Relaxed structures: Y2InP3

In Y2InP3, every In atom was replaced by Al, Ga, Au or Tl. Each began in the structure of Y2InP3, and the atoms and the lattice relaxed within its symmetry.

Y2InP3 (P-6m2), unstable to distortion according to a learned potential, relaxed in PBEsol (VASP):
{"group": "P-6m2", "cell": {"a": 3.9, "c": 10.021}, "sites": [["In", "1f", "2/3", "1/3", 0.5], ["P", "1a", 0, 0, 0], ["P", "2h", "1/3", "2/3", 0.3369], ["Y", "2i", "2/3", "1/3", 0.1726]]}

Y2GaP3 (P-6m2), unstable to distortion according to a learned potential, relaxed in PBEsol (VASP):
{"group": "P-6m2", "cell": {"a": 3.827, "c": 9.766}, "sites": [["Ga", "1f", "2/3", "1/3", 0.5], ["P", "1a", 0, 0, 0], ["P", "2h", "1/3", "2/3", 0.3496], ["Y", "2i", "2/3", "1/3", 0.1788]]}

Y2TlP3 (P-6m2), held on the lattice of Y2InP3, relaxed in PBEsol (VASP):
{"group": "P-6m2", "cell": {"a": 3.9, "c": 10.021}, "sites": [["P", "1a", 0, 0, 0], ["P", "2h", "1/3", "2/3", 0.3301], ["Tl", "1f", "2/3", "1/3", 0.5], ["Y", "2i", "2/3", "1/3", 0.1719]]}
